Relaxed structures from a DFT study of a Si vacancy near the interface of SiO2 on Si(001) (model 3)

They can include metastable forms and reference structures, such as a clean host or a free molecule. Learned potentials proposed many of the starting structures, and made any amorphous part.

A periodic cell (H6O69Si132, charge -4), relaxed in r2SCAN:
207
Lattice="10.8886 0 0 0 10.8886 0 0.5359 0.1607 30.0152" pbc="T T T"
O 2.844 7.994 0.061
O 8.254 2.699 0.281
Si 3.782 9.299 0.521
Si 1.625 7.032 0.63
Si 4.316 4.058 0.712
Si 7.195 1.562 0.848
Si 7.406 7.468 0.801
Si 9.157 9.161 0.823
Si 9.437 3.716 0.878
H 2.655 1.331 0.989
Si 2.113 10.873 1.121
Si 2.765 5.392 1.924
Si 8.292 5.534 1.943
Si 0.162 2.518 2.012
Si 0.073 8.193 2.009
Si 5.487 8.327 1.955
Si 5.567 2.699 2.136
Si 8.295 10.893 2.175
Si 1.411 9.774 3.166
Si 4.074 1.224 3.274
Si 1.397 4.037 3.33
Si 4.172 6.834 3.263
Si 6.909 4.199 3.365
Si 9.667 6.785 3.389
Si 9.634 1.431 3.482
Si 6.798 9.624 3.456
Si 2.811 8.324 4.538
Si 2.865 2.729 4.651
Si 0.157 5.463 4.744
Si 5.514 5.523 4.716
Si 8.251 8.199 4.695
Si 0.108 0.055 4.757
Si 5.505 0.146 4.789
Si 8.246 2.809 4.756
Si 1.5 6.928 6.007
Si 1.49 1.421 6.078
Si 6.906 1.453 6.135
Si 4.157 4.135 6.054
Si 9.654 4.126 6.106
Si 6.901 6.86 6.092
Si 4.163 9.583 6.054
Si 9.623 9.56 6.078
Si 2.816 0.041 7.437
Si 8.286 0.065 7.449
Si 5.531 2.812 7.449
Si 2.841 5.544 7.405
Si 8.279 5.487 7.44
Si 5.529 8.234 7.435
Si 11.001 8.21 7.417
Si 11.007 2.755 7.456
Si 4.18 1.425 8.779
Si 9.645 1.402 8.843
Si 1.488 4.148 8.778
Si 6.923 4.136 8.818
Si 9.657 6.841 8.79
Si 4.197 6.866 8.826
Si 1.455 9.569 8.803
Si 6.899 9.601 8.803
Si 5.53 0.097 10.137
Si 2.853 2.788 10.14
Si 11.014 5.469 10.137
Si 8.277 8.204 10.104
Si 8.271 2.772 10.182
Si 5.581 5.502 10.164
Si 2.819 8.23 10.164
Si 11.004 10.913 10.176
Si 1.51 1.401 11.491
Si 6.859 1.443 11.546
Si 4.236 4.127 11.521
Si 9.667 4.127 11.528
Si 1.494 6.805 11.512
Si 6.957 6.859 11.521
Si 9.613 9.53 11.496
Si 4.171 9.639 11.502
Si 11.051 2.748 12.811
Si 10.952 8.123 12.799
Si 5.565 8.269 12.765
Si 8.207 10.881 12.775
Si 2.841 0.081 12.906
Si 2.906 5.484 12.855
Si 8.315 5.49 12.879
Si 5.542 2.817 12.958
Si 9.607 1.34 14.029
Si 1.428 9.473 14.093
Si 1.575 4.071 14.183
Si 4.273 6.941 14.168
Si 6.867 9.563 14.216
Si 6.971 4.191 14.309
Si 9.66 6.817 14.297
Si 4.176 1.456 14.351
Si 10.863 10.764 15.322
Si 8.382 2.703 15.462
Si 11.109 5.413 15.522
Si 2.82 8.223 15.47
Si 5.758 5.791 15.587
Si 8.243 8.216 15.578
Si 5.571 10.943 15.621
Si 3.036 3.008 15.716
O 1.04 0.864 16.109
Si 10.104 3.677 16.718
Si 4.215 4.668 16.81
Si 1.795 6.593 16.81
Si 9.377 9.778 16.831
Si 7.266 1.183 16.85
Si 4.023 9.658 16.864
Si 0.802 2.032 17.195
O 2.318 2.628 17.219
Si 6.911 7.144 17.204
O 3.016 5.651 17.394
O 8.337 10.937 17.401
H 3.128 10.572 17.634
O 5.001 4.053 18.122
H 9.71 4.053 18.092
O 1.072 7.236 18.139
O 6.742 2.018 18.176
O 9.971 9.025 18.193
Si 5.411 8.548 18.348
O 11.199 1.272 18.56
Si 6.302 3.427 18.826
O 7.552 4.468 18.898
O 9.561 6.453 18.916
Si 10.611 7.698 18.87
Si 7.98 6.041 19.078
O 6.062 9.792 19.261
O 4.799 7.534 19.526
Si 10.941 1.23 20.136
O 5.857 3.128 20.35
O 11.049 8.111 20.386
O 9.36 1.18 20.556
O 0.709 2.565 20.742
O 7.762 6.304 20.707
Si 5.718 10.379 20.726
O 0.708 10.747 20.735
O 4.721 0.762 20.754
O 3.306 2.903 21.072
Si 4.623 7.655 21.127
Si 4.788 2.311 21.223
Si 10.94 9.394 21.349
O 1.669 4.929 21.412
O 7.075 10.903 21.424
O 3.103 7.242 21.508
Si 1.836 3.31 21.607
O 4.987 9.183 21.562
O 9.364 9.674 21.625
Si 8.642 0.232 21.667
O 5.571 6.657 21.973
Si 7.071 6.088 22.156
Si 2.408 6.037 22.33
O 7.046 4.531 22.645
O 5.329 2.463 22.749
O 0.775 9.09 22.756
O 8.858 0.888 23.128
O 1.569 2.825 23.122
O 3.547 5.207 23.129
O 1.398 6.643 23.427
O 7.776 6.936 23.352
Si 6.294 3.449 23.604
H 2.002 3.256 23.868
Si 0.702 8.005 23.949
O 10.08 7.637 24.314
O 7.322 2.526 24.448
Si 8.176 1.148 24.57
O 5.393 4.27 24.67
Si 3.992 5.067 24.671
Si 8.611 7.154 24.729
O 7.221 10.756 24.912
O 1.442 8.597 25.23
O 2.792 4.199 25.334
O 4.161 6.528 25.318
O 8.669 5.737 25.528
O 9.355 1.32 25.67
O 8.003 8.335 25.669
O 5.495 8.785 25.788
H 2.927 10.522 25.883
Si 6.935 9.531 25.958
O 0.762 2.706 26.09
Si 2.2 9.373 26.437
Si 4.604 7.594 26.465
Si 2.036 3.551 26.622
Si 10.243 2.177 26.739
O 9.375 3.535 27.008
Si 8.962 5.112 27.015
O 3.271 8.299 27.044
O 3.085 2.556 27.324
O 7 10.228 27.414
O 5.267 4.077 27.462
O 1.111 9.88 27.501
O 1.613 4.754 27.592
O 10.186 6 27.62
O 5.434 6.75 27.567
O 5.321 1.406 27.832
O 7.599 5.263 27.857
O 10.656 1.221 27.987
Si 4.496 2.774 28.091
Si 6.019 5.35 28.171
Si 6.15 0.18 28.533
Si 0.531 5.484 28.568
Si 11.305 10.752 28.701
O 5.124 10.011 29.182
O 1.312 6.673 29.308
O 10.076 9.888 29.305
H 7.658 7.392 29.371
O 7.169 0.879 29.55
O 10.774 4.408 29.545
O 4.198 3.144 29.627
O 5.746 5.254 29.755
O 1.522 10.989 29.842

A periodic cell (H6O69Si132, charge -2), relaxed in r2SCAN:
207
Lattice="10.8886 0 0 0 10.8886 0 0.5359 0.1607 30.0152" pbc="T T T"
O 2.852 8.106 0.161
O 8.379 2.612 0.267
H 2.643 1.682 0.535
Si 4.399 4.1 0.65
Si 1.688 7.04 0.692
Si 3.976 9.192 0.728
Si 7.303 1.482 0.822
Si 7.638 7.339 0.79
Si 9.527 3.649 0.855
Si 9.361 9.058 0.918
Si 1.496 0.947 1.073
Si 2.88 5.384 1.896
Si 5.68 8.083 1.922
Si 5.667 2.692 2.031
Si 8.404 5.421 1.967
Si 0.15 2.495 2.211
Si 0.318 8.183 2.224
Si 8.368 10.791 2.177
Si 2.842 10.442 2.412
Si 4.223 1.298 3.331
Si 1.52 4.058 3.344
Si 4.124 6.893 3.282
Si 6.99 4.103 3.37
Si 9.746 6.737 3.38
Si 6.841 9.518 3.421
Si 9.78 1.123 3.593
Si 2.128 8.906 4.165
Si 5.523 5.493 4.642
Si 2.869 2.692 4.701
Si 8.349 2.668 4.748
Si 8.296 8.137 4.692
Si 0.18 5.421 4.759
Si 5.527 10.897 4.793
Si 0.361 10.609 4.874
Si 1.491 7.024 5.872
Si 3.971 9.522 5.901
Si 4.193 4.132 6.03
Si 6.878 6.825 6.046
Si 1.477 1.367 6.114
Si 6.904 1.399 6.096
Si 9.659 4.082 6.089
Si 9.61 9.509 6.125
Si 2.817 5.585 7.298
Si 5.441 8.228 7.311
Si 5.537 2.781 7.422
Si 8.259 5.461 7.402
Si 10.981 8.14 7.424
Si 2.852 10.916 7.44
Si 8.253 10.916 7.442
Si 11.002 2.74 7.454
Si 1.494 4.163 8.719
Si 6.834 9.553 8.735
Si 4.184 1.413 8.776
Si 9.631 1.372 8.817
Si 6.92 4.109 8.789
Si 4.184 6.848 8.757
Si 9.628 6.796 8.779
Si 1.451 9.542 8.764
Si 5.521 0.061 10.128
Si 2.841 2.79 10.116
Si 11.002 5.442 10.126
Si 5.557 5.482 10.128
Si 2.813 8.201 10.137
Si 8.23 8.175 10.071
Si 8.264 2.744 10.173
Si 10.997 10.886 10.156
Si 1.493 1.392 11.474
Si 6.851 1.408 11.527
Si 4.213 4.12 11.508
Si 9.655 4.104 11.52
Si 1.471 6.794 11.49
Si 6.922 6.837 11.498
Si 9.582 9.509 11.455
Si 4.158 9.607 11.493
Si 11.033 2.725 12.839
Si 10.925 8.108 12.801
Si 5.546 8.243 12.792
Si 8.19 10.857 12.794
Si 2.878 5.476 12.873
Si 8.291 5.474 12.886
Si 2.819 10.954 12.915
Si 5.527 2.792 12.958
Si 9.577 1.326 14.053
Si 1.399 9.46 14.1
Si 1.538 4.071 14.209
Si 4.251 6.915 14.19
Si 6.856 9.539 14.239
Si 6.941 4.176 14.314
Si 9.633 6.808 14.305
Si 4.17 1.427 14.365
Si 10.855 10.762 15.374
Si 8.347 2.691 15.51
Si 2.784 8.202 15.505
Si 11.073 5.407 15.57
Si 5.736 5.771 15.634
Si 8.232 8.204 15.629
Si 3.014 2.989 15.748
Si 5.551 10.917 15.665
O 1.036 0.875 16.121
Si 10.079 3.662 16.763
Si 7.239 1.167 16.909
Si 4.19 4.645 16.851
Si 1.764 6.579 16.866
Si 3.981 9.64 16.893
Si 9.371 9.769 16.89
Si 0.786 2.022 17.234
O 2.301 2.623 17.248
Si 6.889 7.137 17.247
O 2.988 5.63 17.417
O 8.321 10.925 17.433
H 3.083 10.568 17.639
O 4.981 4.027 18.142
H 9.682 4.036 18.134
O 6.723 2.01 18.218
O 1.046 7.221 18.186
O 9.959 9.011 18.233
Si 5.366 8.538 18.381
O 11.153 1.246 18.562
Si 6.279 3.419 18.874
O 7.526 4.466 18.912
Si 10.591 7.688 18.935
O 9.534 6.448 18.952
Si 7.956 6.034 19.133
O 5.992 9.811 19.248
O 4.778 7.514 19.545
Si 10.896 1.237 20.15
O 5.818 3.135 20.384
O 11.03 8.118 20.435
O 9.314 1.181 20.551
O 4.665 0.782 20.748
O 0.659 2.592 20.707
O 7.714 6.31 20.738
Si 5.653 10.394 20.725
O 0.68 10.765 20.739
O 3.247 2.934 21.054
Si 4.573 7.661 21.15
Si 4.719 2.327 21.239
O 1.594 4.955 21.405
Si 10.922 9.421 21.385
O 7.029 10.888 21.392
O 3.047 7.253 21.494
O 4.918 9.199 21.55
Si 1.774 3.337 21.596
O 9.34 9.689 21.64
Si 8.588 0.233 21.662
O 5.53 6.687 22.008
Si 7.022 6.097 22.198
Si 2.333 6.063 22.326
O 6.984 4.534 22.651
O 5.242 2.476 22.766
O 0.784 9.153 22.78
O 8.749 0.901 23.115
O 1.5 2.836 23.102
O 3.476 5.231 23.114
O 1.333 6.683 23.423
O 7.743 6.93 23.389
Si 6.216 3.464 23.613
H 1.933 3.256 23.855
Si 0.676 8.059 23.965
O 10.03 7.758 24.288
O 7.227 2.535 24.463
Si 8.101 1.171 24.568
O 5.323 4.31 24.66
Si 3.912 5.085 24.658
Si 8.603 7.197 24.744
O 7.184 10.781 24.999
O 2.719 4.188 25.297
O 4.05 6.535 25.331
O 1.412 8.61 25.268
O 8.78 5.792 25.543
O 9.332 1.398 25.585
O 7.956 8.337 25.705
O 5.441 8.775 25.71
H 2.909 10.553 25.856
Si 6.867 9.516 25.984
O 0.765 2.669 26.188
Si 4.555 7.612 26.439
Si 2.189 9.417 26.443
Si 2.053 3.54 26.632
Si 10.178 2.197 26.712
O 9.361 3.571 27.013
Si 9.012 5.159 27.029
O 3.262 8.353 27.068
O 3.167 2.574 27.277
O 5.358 4.111 27.398
O 5.425 6.787 27.527
O 1.125 9.96 27.52
O 6.849 10.101 27.493
O 1.69 4.76 27.611
O 10.24 5.973 27.72
O 5.407 1.428 27.825
O 7.637 5.359 27.835
O 10.402 1.158 27.933
Si 4.588 2.808 28.018
Si 6.054 5.405 28.12
Si 6.13 0.182 28.595
Si 0.626 5.472 28.614
Si 11.186 10.791 28.647
O 1.381 6.676 29.36
H 7.913 7.331 29.351
O 10.163 9.772 29.369
O 5.03 10.224 29.423
O 7.273 0.82 29.528
O 4.316 3.209 29.546
O 10.961 4.325 29.596
O 1.308 0.471 29.75
O 5.803 5.322 29.713

A periodic cell (H6O69Si132, charge -1, net moment 1 μB), relaxed in r2SCAN:
207
Lattice="10.8886 0 0 0 10.8886 0 0.5359 0.1607 30.0152" pbc="T T T"
O 2.848 8.093 0.183
O 8.362 2.608 0.263
H 2.635 1.704 0.542
Si 4.398 4.079 0.633
Si 1.679 7.036 0.698
Si 3.959 9.192 0.738
Si 7.282 1.478 0.804
Si 9.515 3.645 0.834
Si 7.638 7.342 0.76
Si 9.333 9.078 0.896
Si 1.484 0.956 1.051
Si 2.848 5.341 1.884
Si 8.379 5.412 1.942
Si 5.709 8.117 1.908
Si 5.647 2.668 2.033
Si 0.135 2.495 2.194
Si 0.249 8.146 2.209
Si 8.341 10.792 2.169
Si 2.825 10.458 2.406
Si 4.377 6.63 3.147
Si 4.22 1.277 3.362
Si 1.504 4.032 3.355
Si 7.003 4.063 3.358
Si 9.7 6.701 3.387
Si 6.845 9.521 3.448
Si 9.735 1.156 3.569
Si 1.741 9.034 4.043
Si 2.867 2.682 4.709
Si 5.608 5.413 4.712
Si 8.289 8.126 4.703
Si 8.343 2.666 4.762
Si 0.157 5.398 4.753
Si 5.523 10.878 4.828
Si 0.243 10.702 4.913
Si 1.472 7.037 5.798
Si 3.988 9.476 5.904
Si 1.5 1.364 6.139
Si 6.902 1.395 6.106
Si 4.189 4.111 6.052
Si 9.661 4.066 6.103
Si 6.9 6.828 6.087
Si 9.575 9.5 6.158
Si 2.832 5.622 7.271
Si 5.465 8.247 7.34
Si 5.545 2.772 7.443
Si 8.281 5.455 7.424
Si 11.007 8.152 7.409
Si 2.884 10.89 7.436
Si 11.017 2.735 7.469
Si 8.248 10.925 7.472
Si 1.508 4.185 8.707
Si 4.188 1.405 8.785
Si 9.643 1.375 8.832
Si 6.929 4.108 8.802
Si 9.659 6.799 8.778
Si 4.197 6.859 8.76
Si 1.469 9.545 8.768
Si 6.852 9.553 8.768
Si 5.529 0.063 10.145
Si 2.856 2.805 10.111
Si 11.021 5.447 10.132
Si 5.565 5.485 10.133
Si 2.823 8.203 10.146
Si 8.262 8.179 10.081
Si 8.274 2.747 10.186
Si 11.013 10.887 10.161
Si 1.506 1.404 11.471
Si 6.862 1.411 11.538
Si 4.226 4.125 11.515
Si 9.668 4.11 11.525
Si 1.487 6.796 11.5
Si 6.939 6.84 11.498
Si 9.603 9.513 11.468
Si 4.167 9.609 11.504
Si 11.045 2.729 12.843
Si 10.941 8.11 12.811
Si 5.562 8.244 12.795
Si 8.203 10.859 12.8
Si 2.83 0.075 12.916
Si 2.892 5.478 12.881
Si 8.303 5.479 12.891
Si 5.54 2.796 12.966
Si 9.588 1.331 14.057
Si 1.413 9.467 14.103
Si 1.549 4.074 14.215
Si 4.267 6.918 14.195
Si 6.869 9.541 14.244
Si 6.953 4.18 14.319
Si 9.645 6.812 14.311
Si 4.181 1.432 14.37
Si 10.866 10.767 15.378
Si 8.359 2.695 15.514
Si 2.799 8.208 15.506
Si 11.084 5.409 15.573
Si 5.749 5.774 15.639
Si 8.243 8.208 15.634
Si 5.562 10.92 15.667
Si 3.023 2.991 15.757
O 1.046 0.886 16.114
Si 10.089 3.666 16.768
Si 7.248 1.171 16.912
Si 4.2 4.648 16.857
Si 1.774 6.586 16.868
Si 3.992 9.645 16.896
Si 9.382 9.774 16.896
Si 0.793 2.023 17.238
O 2.308 2.625 17.253
Si 6.9 7.14 17.251
O 2.999 5.638 17.414
O 8.33 10.929 17.432
H 3.09 10.576 17.633
O 4.991 4.033 18.145
H 9.688 4.044 18.137
O 6.731 2.015 18.217
O 1.053 7.228 18.183
O 9.967 9.014 18.236
Si 5.374 8.541 18.384
O 11.15 1.237 18.555
Si 6.288 3.423 18.879
O 7.536 4.469 18.915
Si 10.6 7.691 18.939
O 9.543 6.451 18.952
Si 7.966 6.035 19.137
O 5.999 9.814 19.248
O 4.783 7.515 19.541
Si 10.896 1.237 20.145
O 5.825 3.136 20.387
O 11.038 8.121 20.438
O 9.316 1.182 20.554
O 4.668 0.785 20.746
O 0.661 2.597 20.688
O 7.719 6.315 20.74
Si 5.655 10.397 20.725
O 0.684 10.768 20.738
O 3.249 2.937 21.044
Si 4.573 7.663 21.146
Si 4.719 2.329 21.236
O 1.595 4.958 21.388
Si 10.927 9.426 21.385
O 7.031 10.887 21.395
O 3.046 7.258 21.488
O 4.919 9.201 21.547
Si 1.774 3.34 21.58
O 9.345 9.69 21.642
Si 8.589 0.232 21.663
O 5.528 6.687 22.005
Si 7.021 6.1 22.195
Si 2.33 6.065 22.312
O 6.984 4.537 22.651
O 5.236 2.482 22.766
O 0.786 9.157 22.783
O 8.745 0.896 23.12
O 1.494 2.839 23.086
O 3.471 5.234 23.104
O 1.326 6.679 23.412
O 7.736 6.932 23.392
Si 6.212 3.468 23.609
H 1.935 3.254 23.836
Si 0.674 8.054 23.956
O 10.029 7.758 24.29
O 7.219 2.538 24.465
Si 8.091 1.175 24.567
Si 3.908 5.089 24.644
O 5.32 4.318 24.659
Si 8.6 7.201 24.74
O 7.174 10.788 25.015
O 2.717 4.193 25.291
O 4.036 6.536 25.331
O 1.412 8.593 25.266
O 8.774 5.799 25.549
O 9.319 1.404 25.591
O 7.955 8.34 25.708
O 5.435 8.768 25.706
H 2.901 10.552 25.844
Si 6.859 9.511 25.979
O 0.752 2.688 26.184
Si 4.545 7.61 26.432
Si 2.186 9.413 26.428
Si 2.043 3.554 26.619
Si 10.168 2.208 26.705
O 9.352 3.579 27.027
Si 9 5.166 27.03
O 3.26 8.36 27.074
O 3.147 2.582 27.28
O 5.357 4.099 27.399
O 5.405 6.781 27.532
O 1.119 9.956 27.51
O 6.825 10.078 27.501
O 1.687 4.777 27.605
O 10.223 5.981 27.739
O 5.379 1.409 27.818
O 7.628 5.365 27.846
O 10.404 1.171 27.932
Si 4.575 2.798 28.003
Si 6.043 5.402 28.112
Si 6.112 0.172 28.586
Si 0.616 5.469 28.607
Si 11.186 10.799 28.623
H 7.886 7.348 29.326
O 1.36 6.665 29.391
O 10.161 9.786 29.362
O 7.256 0.819 29.516
O 4.317 3.189 29.541
O 5.022 10.229 29.453
O 10.964 4.312 29.589
O 1.314 0.462 29.736
O 5.791 5.313 29.713

A periodic cell (H6O69Si132), relaxed in r2SCAN:
207
Lattice="10.8886 0 0 0 10.8886 0 0.5359 0.1607 30.0152" pbc="T T T"
O 2.844 8.092 0.189
H 2.639 1.506 0.324
O 8.367 2.611 0.257
Si 4.372 4.189 0.704
Si 1.675 7.039 0.691
Si 7.56 7.321 0.742
Si 7.271 1.491 0.774
Si 9.532 3.645 0.801
Si 9.223 9.078 0.791
Si 3.945 9.188 0.763
Si 1.474 0.923 0.998
Si 8.353 5.399 1.905
Si 5.611 2.661 2.008
Si 2.884 5.491 2.049
Si 5.696 8.148 1.956
Si 0.197 2.531 2.149
Si 0.116 8.118 2.081
Si 8.352 10.813 2.122
Si 2.781 10.443 2.407
Si 6.973 4.066 3.324
Si 4.202 1.254 3.359
Si 1.53 4.053 3.369
Si 9.665 6.674 3.362
Si 4.39 6.806 3.373
Si 6.901 9.541 3.43
Si 9.738 1.206 3.499
Si 1.462 9.034 3.848
Si 2.882 2.676 4.71
Si 8.343 2.686 4.725
Si 0.157 5.408 4.733
Si 8.302 8.114 4.7
Si 5.637 5.412 4.754
Si 5.576 10.882 4.792
Si 0.166 10.736 4.879
Si 1.471 7.071 5.757
Si 4.228 9.371 5.933
Si 1.533 1.305 6.101
Si 6.934 1.397 6.096
Si 9.702 4.034 6.087
Si 4.207 4.093 6.06
Si 6.985 6.774 6.115
Si 9.573 9.491 6.158
Si 2.848 5.627 7.247
Si 0.174 2.689 7.447
Si 5.565 2.748 7.441
Si 8.343 5.396 7.441
Si 11.016 8.143 7.402
Si 5.595 8.172 7.415
Si 2.901 10.776 7.363
Si 8.265 10.918 7.474
Si 4.213 1.328 8.732
Si 1.536 4.163 8.682
Si 9.676 1.357 8.826
Si 6.955 4.074 8.808
Si 4.222 6.824 8.768
Si 9.698 6.766 8.78
Si 1.495 9.503 8.762
Si 6.919 9.544 8.81
Si 2.886 2.756 10.07
Si 11.059 5.415 10.13
Si 5.592 5.451 10.137
Si 8.313 8.146 10.097
Si 5.548 10.923 10.147
Si 8.304 2.72 10.189
Si 2.853 8.173 10.151
Si 11.046 10.866 10.151
Si 1.535 1.384 11.46
Si 6.887 1.385 11.537
Si 4.253 4.076 11.499
Si 9.695 4.088 11.524
Si 1.52 6.765 11.503
Si 6.965 6.815 11.499
Si 9.647 9.488 11.473
Si 4.191 9.583 11.509
Si 11.075 2.707 12.838
Si 10.976 8.083 12.816
Si 5.59 8.221 12.798
Si 8.231 10.831 12.793
Si 2.925 5.439 12.872
Si 8.33 5.457 12.892
Si 2.856 10.945 12.914
Si 5.568 2.771 12.967
Si 9.613 1.31 14.046
Si 1.441 9.449 14.105
Si 1.576 4.052 14.215
Si 4.295 6.886 14.189
Si 6.896 9.521 14.245
Si 6.977 4.163 14.321
Si 9.667 6.795 14.315
Si 4.206 1.413 14.371
Si 10.889 10.751 15.376
Si 8.387 2.676 15.505
Si 2.827 8.181 15.498
Si 11.11 5.392 15.57
Si 5.776 5.758 15.647
Si 8.265 8.19 15.64
Si 5.589 10.903 15.665
Si 3.049 2.972 15.762
O 1.063 0.882 16.101
Si 10.11 3.654 16.764
Si 7.274 1.162 16.912
Si 4.225 4.632 16.864
Si 1.795 6.57 16.872
Si 4.011 9.63 16.884
Si 9.405 9.761 16.896
Si 0.812 2.01 17.238
O 2.33 2.607 17.251
Si 6.915 7.137 17.265
O 3.021 5.621 17.412
O 8.351 10.915 17.427
H 3.095 10.566 17.594
H 9.693 4.041 18.124
O 6.765 2.018 18.208
O 5.021 4.025 18.151
O 1.073 7.215 18.183
O 9.994 9.004 18.231
Si 5.38 8.544 18.396
O 11.162 1.221 18.548
Si 6.321 3.419 18.886
O 7.562 4.472 18.927
Si 10.624 7.686 18.946
O 9.563 6.449 18.962
Si 7.987 6.038 19.153
O 5.989 9.831 19.247
O 4.78 7.525 19.551
Si 10.911 1.247 20.142
O 5.862 3.123 20.391
O 11.06 8.131 20.44
O 9.331 1.201 20.552
O 0.682 2.615 20.657
O 7.728 6.338 20.748
Si 5.654 10.415 20.73
O 0.695 10.781 20.745
O 4.664 0.8 20.763
O 3.271 2.982 21.009
Si 4.727 2.351 21.234
Si 4.572 7.679 21.158
O 1.597 4.974 21.404
Si 10.931 9.438 21.384
O 7.036 10.911 21.381
O 3.046 7.275 21.508
Si 1.792 3.354 21.559
O 4.925 9.216 21.553
O 9.346 9.701 21.621
Si 8.595 0.247 21.652
O 5.532 6.705 22.013
Si 7.027 6.129 22.205
Si 2.325 6.083 22.331
O 6.993 4.567 22.658
O 5.216 2.53 22.771
O 0.768 9.172 22.793
O 8.747 0.901 23.116
O 1.526 2.815 23.055
O 3.467 5.259 23.132
O 1.312 6.697 23.425
O 7.736 6.969 23.404
Si 6.21 3.503 23.609
H 1.992 3.201 23.805
Si 0.663 8.074 23.97
O 10.022 7.788 24.338
Si 8.066 1.186 24.546
O 7.215 2.56 24.451
O 5.341 4.356 24.679
Si 3.907 5.086 24.666
Si 8.579 7.247 24.762
O 7.122 10.809 24.972
O 2.75 4.125 25.286
O 1.415 8.622 25.271
O 3.986 6.515 25.398
O 9.267 1.402 25.608
O 8.735 5.849 25.586
O 7.922 8.392 25.723
O 5.398 8.762 25.683
H 2.891 10.592 25.862
Si 6.8 9.549 25.951
O 0.713 2.681 26.146
Si 4.514 7.626 26.45
Si 2.176 9.445 26.433
Si 1.988 3.562 26.594
Si 10.132 2.224 26.691
O 9.345 3.611 27.023
Si 8.956 5.191 27.05
O 3.246 8.398 27.098
O 3.029 2.622 27.392
O 5.244 4.151 27.482
O 1.591 4.843 27.489
O 1.109 9.987 27.521
O 6.705 10.176 27.454
O 5.389 6.831 27.57
O 10.144 6.021 27.813
O 10.379 1.2 27.934
O 7.573 5.336 27.863
O 5.26 1.511 28.025
Si 4.434 2.894 28.133
Si 5.997 5.44 28.147
Si 6.055 0.22 28.61
Si 0.585 5.479 28.579
Si 11.103 10.788 28.6
O 10.036 9.745 29.248
H 7.736 7.345 29.326
O 1.394 6.617 29.394
O 7.266 0.814 29.497
O 5.027 10.228 29.503
O 4.105 3.405 29.639
O 10.982 4.291 29.554
O 1.123 0.367 29.844
O 5.786 5.376 29.765
